Relaxed structures from a DFT study of interstitial H in BN (P63/mmc); at the measured lattice

They can include metastable forms, forms that only their symmetry keeps from distorting, and reference structures, such as a clean host or a free molecule. Many lattices were held, and may come from another functional. Learned potentials proposed many of the starting structures, and made any amorphous part.

A supercell with the defect (84 B, 1 H and 84 N atoms, charge -1), relaxed in r2SCAN:
169
Lattice="-8.764 6.5056 -6.661 -8.764 6.5056 6.661 8.764 6.5056 -6.661" pbc="T T T"
B -1.249 12.295 -11.668
N -1.251 13.742 -11.653
N 0.001 11.573 -11.65
B -1.253 9.385 -8.379
B 1.248 9.384 -8.379
N -2.504 10.107 -8.372
N -0.003 10.107 -8.397
N 2.499 10.107 -8.372
B -2.506 11.553 -8.38
B -0.003 11.553 -8.395
N -3.758 12.274 -8.361
N -1.255 12.276 -8.399
B -3.762 13.721 -8.352
B -1.255 13.721 -8.383
N -2.507 14.443 -8.364
B -6.26 9.376 -8.3
B -3.755 9.382 -8.343
B 3.75 9.382 -8.343
N -5.006 10.104 -8.333
B -5.01 11.548 -8.342
N -6.261 12.266 -8.323
B -6.266 13.713 -8.302
N -5.012 14.44 -8.325
B -5.023 15.892 -8.311
N -6.264 16.608 -8.279
N 0.001 11.573 -5.382
B 0.001 10.136 -5.207
B -1.243 12.291 -5.208
N -1.249 9.407 -5.12
N 1.251 9.407 -5.121
B -2.5 10.129 -5.089
B 2.502 10.129 -5.09
N -2.499 11.573 -5.12
N -1.249 13.738 -5.122
N -6.258 5.067 -4.989
N -3.753 5.067 -4.989
N -1.25 5.067 -5
N 1.252 5.067 -5
N 3.755 5.067 -4.989
N 6.26 5.067 -4.989
B -7.513 5.789 -5.007
B -5.008 5.79 -4.992
B -2.502 5.792 -4.997
B 0.001 5.792 -5.006
B 2.504 5.792 -4.997
B 5.009 5.79 -4.992
N -7.511 7.237 -4.992
N -5.006 7.236 -4.994
N -2.501 7.238 -5.011
N 0.001 7.238 -5.032
N 2.503 7.238 -5.011
N 5.008 7.236 -4.994
B -8.763 7.958 -4.996
B -6.26 7.958 -4.996
B -3.754 7.96 -5.01
B -1.25 7.964 -5.048
B 1.252 7.964 -5.048
B 3.756 7.96 -5.011
B 6.262 7.958 -4.996
N -8.763 9.406 -4.99
N -6.258 9.406 -4.995
N -3.753 9.405 -5.03
N 3.755 9.406 -5.031
B -10.015 10.128 -4.992
B -7.51 10.128 -4.992
B -5.005 10.128 -5.011
N -10.016 11.574 -4.99
N -7.51 11.574 -4.99
N -5.004 11.573 -5.012
B -8.763 12.297 -4.991
B -6.256 12.296 -4.997
B -3.749 12.295 -5.048
N -8.763 13.742 -4.989
N -6.257 13.742 -4.994
N -3.752 13.741 -5.032
B -10.016 14.466 -4.994
B -7.51 14.466 -4.993
B -5.004 14.464 -5.005
B -2.498 14.461 -5.049
N -10.016 15.91 -4.99
N -7.51 15.91 -4.991
N -5.005 15.91 -4.994
B -8.763 16.636 -5.007
B -6.26 16.633 -4.994
H -0.004 11.547 -3.162
B -0.003 11.546 -1.955
N -3.763 3.599 -1.672
N -1.256 3.592 -1.65
N 1.251 3.592 -1.65
B -6.263 5.047 -1.719
B -3.76 5.042 -1.681
B -1.255 5.034 -1.653
B 1.249 5.034 -1.653
N -7.514 5.771 -1.738
N -5.012 5.768 -1.701
N -2.508 5.76 -1.662
B -7.514 7.215 -1.722
B -5.007 7.215 -1.692
N -8.767 7.938 -1.716
N -6.262 7.938 -1.704
N -3.758 7.934 -1.664
B -11.274 9.384 -1.685
B -8.767 9.384 -1.697
B -6.259 9.384 -1.685
B -3.747 9.386 -1.65
N -12.522 10.105 -1.661
N -10.018 10.106 -1.687
N -7.515 10.106 -1.687
N -5.011 10.105 -1.661
B -10.018 11.552 -1.681
B -7.515 11.552 -1.681
N -11.266 12.275 -1.667
N -8.767 12.275 -1.687
N -6.267 12.275 -1.668
B -11.268 13.72 -1.676
B -8.767 13.721 -1.696
B -6.265 13.72 -1.676
N -12.516 14.444 -1.661
N -10.017 14.444 -1.7
N -7.517 14.444 -1.7
N -5.018 14.444 -1.661
B -2.51 2.87 -1.639
B -0.003 2.857 -1.642
N -0.003 5.756 -1.644
B -2.504 7.208 -1.641
B -0.003 7.204 -1.608
N -1.257 7.92 -1.592
N 1.251 7.92 -1.592
B -1.236 9.379 -1.569
B 1.231 9.379 -1.569
N -2.505 10.103 -1.618
B -15.036 11.562 -1.57
B -12.523 11.552 -1.641
B -5.011 11.552 -1.641
B -2.497 11.562 -1.569
N -13.762 12.276 -1.595
N -3.771 12.276 -1.594
B -13.771 13.718 -1.615
B -3.763 13.718 -1.615
B -1.263 13.698 -1.57
N -15.016 14.446 -1.594
N -2.517 14.446 -1.594
N -0.003 10.072 -1.523
N -1.281 12.284 -1.524
N -6.263 5.068 1.541
B -7.519 5.786 1.453
N -7.513 7.232 1.539
B -3.757 3.622 1.649
N -3.758 5.068 1.648
B -5.013 5.79 1.612
N -5.01 7.235 1.628
B -8.763 7.955 1.57
B -6.264 7.955 1.612
N -11.265 9.402 1.649
N -8.763 9.402 1.628
N -6.261 9.402 1.649
B -10.014 10.126 1.649
B -7.512 10.126 1.649
N -2.504 2.9 1.666
B -2.506 5.791 1.664
N -2.505 7.236 1.667
B -3.758 7.959 1.656
N -3.757 9.404 1.667
B -12.517 10.126 1.665
B -5.009 10.126 1.665
B -2.502 10.128 1.667
N -8.767 7.929 5.043
N -7.489 5.778 5.136
B -7.506 7.193 5.091
